Relaxed surfaces of In9Se8 (R-3m)

Miller indices refer to the conventional cell with roughly a = 8.1 Å, c = 28.0 Å. A slab's termination, or an adsorbate's site, needn't be the most stable one. Unless it was free, the lattice is the bulk crystal's, which may come from another functional.

A (0001) slab (54 In and 48 Se atoms), relaxed in r2SCAN+rVV10:
102
Lattice="8.1338 0 0 0 14.0881 0 0 0 42.3319" pbc="T T F"
In 0 0.503 7.275
Se 4.067 5.671 8.494
Se 0 5.285 9.003
Se 2.034 8.981 9.006
Se 6.1 8.981 9.006
Se 2.054 1.793 9.131
Se 6.08 1.793 9.131
Se 4.067 12.478 9.329
Se 0 12.585 9.573
In 2.118 6.529 10.059
In 6.016 6.529 10.059
In 0 2.976 10.325
In 4.067 3.534 10.255
In 0 10.017 10.322
In 4.067 10.037 10.354
In 2.185 13.742 10.714
In 5.949 13.742 10.714
In 4.067 2.24 12.904
In 2.141 6.204 12.858
In 5.992 6.204 12.858
In 0 2.744 13.096
In 0 9.762 13.084
In 4.067 9.766 13.131
In 2.089 13.394 13.49
In 6.045 13.394 13.49
Se 0 7.302 14.096
Se 2.125 3.902 14.184
Se 6.009 3.902 14.184
Se 4.067 7.386 14.281
Se 2.005 10.871 14.444
Se 6.129 10.871 14.444
Se 0 0.532 14.603
Se 4.067 0.19 15.03
In 0 4.874 16.19
In 4.067 11.764 16.505
Se 0 2.395 18.446
Se 4.067 2.354 18.484
Se 2.04 5.885 18.513
Se 6.094 5.885 18.513
Se 0 9.398 18.49
Se 2.042 12.907 18.513
Se 6.092 12.907 18.513
Se 4.067 9.378 18.558
In 2.037 3.518 19.742
In 6.097 3.518 19.742
In 0 0.049 19.756
In 4.067 0.03 19.767
In 4.067 7.041 19.788
In 0 7.068 19.766
In 2.01 10.557 19.788
In 6.124 10.557 19.788
In 2.01 3.531 22.544
In 6.124 3.531 22.544
In 4.067 7.047 22.543
In 0 7.021 22.566
In 2.037 10.57 22.59
In 6.097 10.57 22.59
In 0 14.039 22.576
In 4.067 14.058 22.565
Se 2.042 1.181 23.818
Se 6.092 1.181 23.818
Se 0 4.69 23.842
Se 4.067 4.711 23.774
Se 2.04 8.203 23.819
Se 6.094 8.203 23.819
Se 4.067 11.734 23.848
Se 0 11.693 23.886
In 4.067 2.324 25.827
In 0 9.215 26.142
Se 4.067 13.899 27.302
Se 0 13.556 27.729
Se 2.005 3.217 27.888
Se 6.129 3.217 27.888
Se 4.067 6.702 28.051
Se 2.125 10.186 28.148
Se 6.009 10.186 28.148
Se 0 6.786 28.236
In 2.089 0.694 28.842
In 6.045 0.694 28.842
In 0 4.326 29.248
In 4.067 4.322 29.201
In 0 11.345 29.236
In 4.067 11.848 29.427
In 2.141 7.884 29.474
In 5.992 7.884 29.474
In 2.185 0.346 31.618
In 5.949 0.346 31.618
In 0 4.071 32.01
In 4.067 4.051 31.978
In 0 11.112 32.007
In 4.067 10.554 32.077
In 2.118 7.559 32.273
In 6.016 7.559 32.273
Se 0 1.503 32.759
Se 4.067 1.61 33.003
Se 2.054 12.295 33.201
Se 6.08 12.295 33.201
Se 2.034 5.107 33.326
Se 6.1 5.107 33.326
Se 0 8.803 33.328
Se 4.067 8.417 33.838
In 0 13.585 35.057

A (10-11) slab (18 In and 16 Se atoms), relaxed in r2SCAN+rVV10 with the first 12 atoms held:
34
Lattice="8.1338 0 0 -4.0669 9.6215 0 0 0 27.3551" pbc="T T F"
Se -2.056 7.983 11.872
Se 2.056 7.983 11.872
Se 0 2.489 12.03
Se 4.067 2.495 12.055
In 0 7.028 13.336
In 4.067 7.034 13.354
In 0 4.312 14.019
In 4.067 4.307 14.001
Se 4.067 8.845 15.3
Se 0 8.852 15.325
Se 2.056 3.358 15.483
Se 6.078 3.358 15.483
In 0 3.589 6.995
In 4.067 3.352 7.524
Se 0 6.464 8.32
Se 4.067 7.135 8.502
Se 1.926 1.866 8.576
Se 6.208 1.866 8.576
In 0 0.111 9.705
In -2.038 6.167 9.904
In 2.038 6.167 9.904
In 2.057 3.488 10.653
In 6.077 3.488 10.653
In -2.057 7.853 16.702
In 2.057 7.853 16.702
In -2.038 5.173 17.451
In 2.038 5.173 17.451
In 4.067 1.608 17.65
Se -1.926 9.474 18.779
Se 1.926 9.474 18.779
Se 4.067 4.205 18.853
Se 0 4.877 19.035
In 4.067 7.988 19.831
In 0 7.752 20.36

A (02-21) slab (36 In and 32 Se atoms), relaxed in r2SCAN+rVV10 with the first 18 atoms held:
68
Lattice="8.1338 0 0 -4.0669 18.8084 0 0 0 27.9869" pbc="T T F"
In 0 17.929 12.246
Se 0 6.409 13.189
Se 4.067 6.411 13.164
Se -2.011 15.818 13.151
Se 2.011 15.818 13.151
In 2.017 2.212 13.828
In 6.117 2.212 13.828
In 0 11.619 13.8
In 4.067 11.618 13.819
In 2.05 4.994 14.159
In 6.084 4.994 14.159
In 0 14.395 14.187
In 4.067 14.396 14.168
Se 0 0.794 14.823
Se 4.067 0.797 14.798
Se -2.011 10.197 14.836
Se 2.011 10.197 14.836
In 0 8.085 15.741
In 6.07 4.944 6.985
In 4.074 13.801 7.03
In -0.011 13.728 7.164
Se -0.124 2.727 7.75
Se 4.228 2.645 7.814
Se -2.043 11.741 7.889
Se 2.04 11.774 7.891
In 2.068 3.915 8.064
In 4.063 9.743 8.1
Se 2.083 6.214 9.274
Se 4.07 15.77 9.421
Se 6.106 6.713 9.462
Se 0.001 16.055 9.641
In -0.066 2.745 10.436
In 4.227 2.698 10.486
In -1.98 12.005 10.471
In 1.982 12.015 10.476
In 4.24 5.443 10.727
In -0.117 5.486 10.702
In -2.03 14.758 10.681
In 2.034 14.764 10.681
Se 2.054 1.328 11.289
Se 6.185 1.139 11.355
Se 0.004 10.488 11.415
Se 4.066 10.565 11.39
Se 6.016 6.067 16.632
Se 4.068 15.45 16.597
Se -0.004 15.527 16.572
Se 2.013 5.878 16.698
In 4.184 1.72 17.285
In -0.173 1.763 17.259
In -2.034 11.251 17.306
In 2.03 11.256 17.306
In -0.16 4.508 17.501
In -1.982 13.999 17.51
In 1.98 14.009 17.516
In 4.133 4.46 17.551
Se -0.001 9.959 18.346
Se 6.094 0.493 18.525
Se 4.064 10.245 18.566
Se 1.984 0.992 18.713
In 1.998 3.291 19.922
In 4.071 16.271 19.887
Se -2.04 14.241 20.096
Se 2.043 14.273 20.098
Se 4.19 4.479 20.237
Se -0.161 4.56 20.173
In 0.011 12.287 20.823
In 6.13 2.261 21.002
In 4.059 12.213 20.957

A (0001) slab (18 In and 16 Se atoms), relaxed in r2SCAN+rVV10 with the first 13 atoms held:
34
Lattice="8.1338 0 0 -4.0669 7.0441 0 0 0 31.0192" pbc="T T F"
In 0 2.329 13.236
In 4.067 2.348 13.236
In -2.05 5.88 13.236
In 2.05 5.88 13.236
Se 0 0 14.518
Se -2.011 3.535 14.519
Se 2.011 3.535 14.519
Se 0 7.018 14.519
In 0 4.696 16.501
Se 4.067 2.348 18.483
Se 0 2.374 18.483
Se -2.011 5.857 18.483
Se 2.011 5.857 18.483
In 0 0 7.003
Se 1.93 1.114 9.055
Se 6.204 1.114 9.055
Se 4.067 4.815 9.055
Se 0 4.696 9.19
In 4.067 2.348 10.319
In 0 2.342 10.429
In -2.039 5.873 10.429
In 2.039 5.873 10.429
In 0 0 19.76
In 4.067 0.019 19.763
In 2.05 3.513 19.763
In 6.084 3.513 19.763
In 0 0 22.569
In 4.067 0.009 22.554
In 2.041 3.517 22.554
In 6.092 3.517 22.554
Se 2.048 1.182 23.803
Se 6.086 1.182 23.803
Se 0 4.696 23.768
Se 4.067 4.679 23.803

A (02-27) slab (45 In and 40 Se atoms), relaxed in r2SCAN+rVV10 with the first 34 atoms held:
85
Lattice="8.1338 0 0 4.0669 24.8675 0 0 0 27.1738" pbc="T T F"
Se 4.067 5.497 12.046
Se 8.134 5.514 12.027
Se 6.123 17.957 12.017
Se 10.145 17.957 12.017
In 2.017 3.783 12.053
In 6.117 3.783 12.053
In 4.067 16.21 12.06
In 8.134 16.198 12.075
In 8.134 20.212 12.456
In 8.134 24.226 12.837
Se 4.067 10.041 12.885
Se 8.134 10.058 12.866
In 2.05 11.773 12.859
In 6.084 11.773 12.859
Se 6.123 22.466 12.895
Se 10.145 22.466 12.895
In 4.067 24.214 12.852
In 4.067 1.436 14.718
In 8.134 1.448 14.703
Se 2.056 3.195 14.66
Se 6.078 3.195 14.66
In 6.117 13.888 14.696
In 10.151 13.888 14.696
Se 4.067 15.603 14.69
Se 8.134 15.62 14.67
In 4.067 5.45 15.099
Se 2.056 7.705 15.538
Se 6.078 7.705 15.538
In 4.067 9.464 15.48
In 8.134 9.452 15.495
Se 4.067 20.147 15.528
Se 8.134 20.164 15.509
In 6.084 21.879 15.502
In 10.184 21.879 15.502
In 4.067 4.307 6.746
In 8.134 0.123 7.137
Se 4.067 14.725 7.627
Se 1.985 2.355 7.682
Se 6.149 2.355 7.682
Se 8.134 14.735 7.667
In 8.134 4.031 8.183
In 6.086 16.302 8.297
In 10.182 16.302 8.297
In 8.134 9.928 8.601
In 4.067 6.117 9.23
Se 4.067 20.393 9.203
Se 8.134 20.362 9.157
Se 2.058 7.987 9.347
Se 6.076 7.987 9.347
In 8.134 6.513 9.548
In 6.075 18.86 9.458
In 10.193 18.86 9.458
In 2.074 1.672 10.244
In 6.06 1.672 10.244
Se 4.067 24.826 10.249
Se 8.134 24.796 10.232
Se 2.021 12.312 10.264
Se 6.113 12.312 10.264
In 4.067 14.044 10.255
In 8.134 14.05 10.277
Se 8.134 0.837 17.234
Se 4.067 0.86 17.27
In 4.067 11.616 17.267
In 8.134 11.601 17.276
Se 6.097 13.324 17.302
Se 10.17 13.324 17.302
In 6.124 23.988 17.334
In 10.144 23.988 17.334
In 4.067 15.894 17.887
In 2.002 6.753 18.076
In 6.132 6.753 18.076
In 4.067 19.391 18.144
Se 8.134 5.222 18.311
Se 4.067 5.253 18.326
Se 6.072 17.798 18.316
Se 10.196 17.798 18.316
In 8.134 19.582 18.307
In 2.021 9.276 19.321
In 6.112 9.276 19.321
In 4.067 21.855 19.449
Se 4.067 10.882 19.861
Se 8.134 10.881 19.896
Se 6.115 23.381 19.868
Se 10.152 23.381 19.868
In 8.134 21.466 20.71

A (01-11) slab (45 In and 40 Se atoms), relaxed in r2SCAN+rVV10 with the first 33 atoms held:
85
Lattice="8.1338 0 0 -4.0669 28.8646 0 0 0 25.0417" pbc="T T F"
In 2.05 14.074 10.577
In 6.084 14.074 10.577
Se 0 9.825 10.728
Se 4.067 9.831 10.702
Se -2.011 24.94 10.886
Se 2.011 24.94 10.886
In 0 20.694 11.022
In 4.067 20.69 11.041
In 0 23.402 11.743
In 4.067 23.406 11.724
Se -2.011 19.156 11.879
Se 2.011 19.156 11.879
Se 4.067 5.407 12.037
Se 0 5.401 12.062
In 2.017 1.158 12.188
In 6.117 1.158 12.188
In 0 16.951 12.521
In 2.05 3.88 12.854
In 6.084 3.88 12.854
Se 0 28.501 12.979
Se 4.067 28.495 13.005
Se -2.011 14.746 13.163
Se 2.011 14.746 13.163
In 0 10.5 13.299
In 4.067 10.496 13.318
In 0 13.208 14.02
In 4.067 13.212 14.001
Se 2.011 8.962 14.156
Se 6.123 8.962 14.156
Se 0 24.077 14.314
Se 4.067 24.071 14.339
In -2.05 19.828 14.465
In 2.05 19.828 14.465
In 0 13.528 6.938
In 4.067 13.625 6.86
Se 4.067 25.655 7.223
Se 0 25.642 7.289
In 4.067 9.407 7.381
Se 2.047 11.484 7.402
Se 6.087 11.484 7.402
In -2.035 21.639 8.215
In 2.035 21.639 8.215
In -2.088 24.444 8.247
In 2.088 24.444 8.247
Se 2.061 6.724 8.44
Se 6.073 6.724 8.44
Se 0 19.967 8.405
Se 4.067 19.97 8.411
In 4.067 2.596 9.118
In 0 2.664 9.157
In 0 5.546 9.338
In 4.067 5.457 9.33
Se 2.019 0.897 9.504
Se 6.114 0.897 9.504
Se 4.067 15.316 9.527
Se 0 15.416 9.644
In 0 27.167 9.872
In 2.011 11.403 9.987
In 6.123 11.403 9.987
In -2.011 22.499 15.055
In 2.011 22.499 15.055
In 0 6.735 15.17
Se 0 18.486 15.397
Se 2.047 4.14 15.537
Se 6.086 4.14 15.537
Se 4.067 18.586 15.515
In 0 28.356 15.704
In 4.067 28.445 15.712
In 0 2.442 15.924
In 4.067 2.374 15.885
Se 0 13.935 16.637
Se 4.067 13.932 16.631
Se -2.061 27.178 16.601
Se 2.061 27.178 16.601
In 2.088 9.458 16.794
In 6.046 9.458 16.794
In 2.035 12.263 16.827
In 6.099 12.263 16.827
Se -2.047 22.418 17.639
Se 2.047 22.418 17.639
In 4.067 24.495 17.66
Se 4.067 8.247 17.819
Se 0 8.26 17.753
In 0 20.374 18.104
In 4.067 20.277 18.182

A (01-15) slab (27 In and 24 Se atoms), relaxed in r2SCAN+rVV10 with the first 26 atoms held:
51
Lattice="8.1338 0 0 4.0669 14.9964 0 0 0 28.8746" pbc="T T F"
In 8.134 9.482 11.553
Se 6.123 11.624 12.382
Se 10.145 11.624 12.382
In 2.017 2.863 12.644
In 6.117 2.863 12.644
In 4.067 13.351 12.648
In 8.134 13.366 12.636
Se 4.067 4.552 12.939
Se 8.134 4.572 12.923
Se 8.134 8.897 14.549
Se 4.067 8.877 14.566
In 8.134 0.098 14.84
In 6.084 10.586 14.845
In 10.184 10.586 14.845
In 4.067 0.083 14.853
Se 2.056 1.825 15.106
Se 6.078 1.825 15.106
In 4.067 3.967 15.936
Se 2.056 6.109 16.765
Se 6.078 6.109 16.765
In 8.134 7.837 17.031
In 4.067 7.851 17.018
In 6.117 12.345 17.026
In 10.151 12.345 17.026
Se 4.067 14.034 17.322
Se 8.134 14.054 17.306
In 8.134 0.298 7.142
In 4.067 4.425 7.586
Se 1.993 2.299 8.124
Se 6.141 2.299 8.124
In 8.134 3.885 8.864
Se 4.067 14.418 10.193
Se 8.134 14.39 10.179
In 4.067 5.739 10.36
In 2.068 1.112 10.493
In 6.066 1.112 10.493
In 8.134 6.061 10.662
Se 2.061 7.541 10.761
Se 6.073 7.541 10.761
Se 8.134 3.032 18.85
Se 4.067 3.082 18.981
In 1.985 4.599 19.044
In 6.149 4.599 19.044
In 4.067 9.634 19.153
In 8.134 9.66 19.161
Se 6.085 11.316 19.475
Se 10.183 11.316 19.475
In 2.014 6.735 20.885
In 6.119 6.735 20.885
Se 4.067 8.315 21.493
Se 8.134 8.348 21.513

A (01-12) slab (18 In and 16 Se atoms), relaxed in r2SCAN+rVV10 with the first 17 atoms held:
34
Lattice="8.1338 0 0 0 10.4457 0 0 0 25.0463" pbc="T T F"
In 0 3.98 10.291
In 4.067 3.972 10.308
Se 2.011 2.292 10.791
Se 6.123 2.292 10.791
In 0 0 10.937
Se 2.011 8.153 11.084
Se 6.123 8.153 11.084
In 0 6.466 11.584
In 4.067 6.474 11.567
In 2.05 2.384 13.462
In 6.084 2.384 13.462
Se 0 0.726 13.903
Se 4.067 0.715 13.926
Se 0 6.564 14.241
Se 4.067 6.552 14.264
In 2.017 4.895 14.705
In 6.117 4.895 14.705
Se 0 3.96 7.601
Se 4.067 3.957 7.597
Se 4.067 9.8 7.723
In 2.042 5.655 7.779
In 6.092 5.655 7.779
Se 0 9.803 7.776
In 2.062 8.405 8.401
In 6.071 8.405 8.401
In 4.067 0.298 16.602
In 0 0.544 16.775
Se 2.041 9.247 17.004
Se 6.092 9.247 17.004
In 4.067 3.034 17.276
Se 2.051 4.706 17.321
Se 6.083 4.706 17.321
In 4.067 7.467 18.258
In 0 3.034 18.497

A (13-44) slab (54 In and 48 Se atoms), relaxed in r2SCAN+rVV10 with the first 38 atoms held:
102
Lattice="13.239 0 0 6.7499 21.4594 0 0 0 25.7843" pbc="T T F"
Se 4.424 5.873 10.933
Se 14.419 16.62 10.892
Se 10.568 6.368 11.087
Se 7.323 17.08 11.129
In 13.135 7.04 11.405
In 9.89 17.782 11.375
In 12.604 2.133 11.575
In 9.373 12.875 11.58
Se 1.953 2.839 11.864
Se 11.929 13.552 11.857
In 4.997 3.053 11.951
Se 8.042 3.266 12.039
Se 4.816 14.012 12.046
In 10.63 3.972 12.328
In 7.371 14.69 12.323
In 6.854 9.782 12.528
In 16.849 20.524 12.498
Se 9.421 10.484 12.774
Se 19.416 21.197 12.815
Se 5.57 0.232 12.969
Se 15.565 10.945 13.011
In 8.137 0.905 13.287
In 4.893 11.647 13.256
In 4.376 6.739 13.461
In 14.356 17.457 13.456
Se 6.932 7.417 13.739
Se 16.945 18.163 13.746
In 6.75 18.376 13.833
Se 13.057 7.877 13.927
Se 9.794 18.59 13.92
In 15.613 8.554 14.205
In 12.382 19.296 14.21
In 1.857 3.647 14.41
In 11.851 14.389 14.379
Se 4.424 4.349 14.655
Se 14.419 15.061 14.697
Se 10.568 4.809 14.892
Se 7.323 15.556 14.851
Se 11.569 7.374 7.132
In 11.32 18.132 7.135
Se 14.285 18.05 7.272
In 14.281 7.588 7.819
Se 1.757 4.601 8.128
Se 8.095 4.827 8.084
Se 17.662 15.715 8.125
In 8.87 15.156 8.238
Se 11.625 15.374 8.159
In 14.935 15.618 8.252
In 6.624 17.584 8.322
In 12.629 3.68 8.409
In 10.519 5.461 8.514
Se 9.081 12.372 8.988
Se 15.27 12.797 9.026
Se 12.686 1.116 9.077
In 10.291 9.059 9.106
In 10.067 0.764 9.248
Se 5.527 1.726 9.18
In 6.576 11.664 9.235
In 7.916 2.649 9.376
In 4.477 13.508 9.409
In 14.369 19.039 9.66
In 3.925 8.354 9.75
Se 10.09 19.79 9.759
Se 6.594 9.12 9.909
Se 16.98 19.695 9.977
Se 13.081 9.297 10.083
In 15.352 10.553 10.381
In 12.377 20.862 10.362
In 1.863 5.207 10.672
In 11.81 15.915 10.691
In 13.177 5.514 15.094
In 9.884 16.222 15.112
In 12.609 0.567 15.422
In 9.634 10.876 15.403
Se 11.906 12.132 15.702
Se 8.006 1.734 15.807
Se 5.154 12.309 15.875
Se 1.658 1.639 16.025
In 7.822 13.075 16.034
In 10.617 2.39 16.124
In 7.27 7.921 16.375
In 17.07 18.78 16.409
In 5.171 9.765 16.549
In 14.92 20.665 16.536
Se 6.22 19.703 16.605
In 14.695 12.37 16.678
Se 12.3 20.312 16.708
Se 9.716 8.632 16.758
Se 15.905 9.057 16.796
In 14.467 15.968 17.271
In 12.358 17.749 17.375
In 5.123 3.845 17.462
In 10.051 5.811 17.532
In 2.877 6.273 17.546
Se 13.361 6.055 17.625
Se 7.324 5.714 17.659
Se 16.891 16.602 17.7
Se 9.99 16.828 17.657
In 10.705 13.841 17.966
Se 10.701 3.379 18.512
In 13.666 3.297 18.649
Se 13.417 14.055 18.652
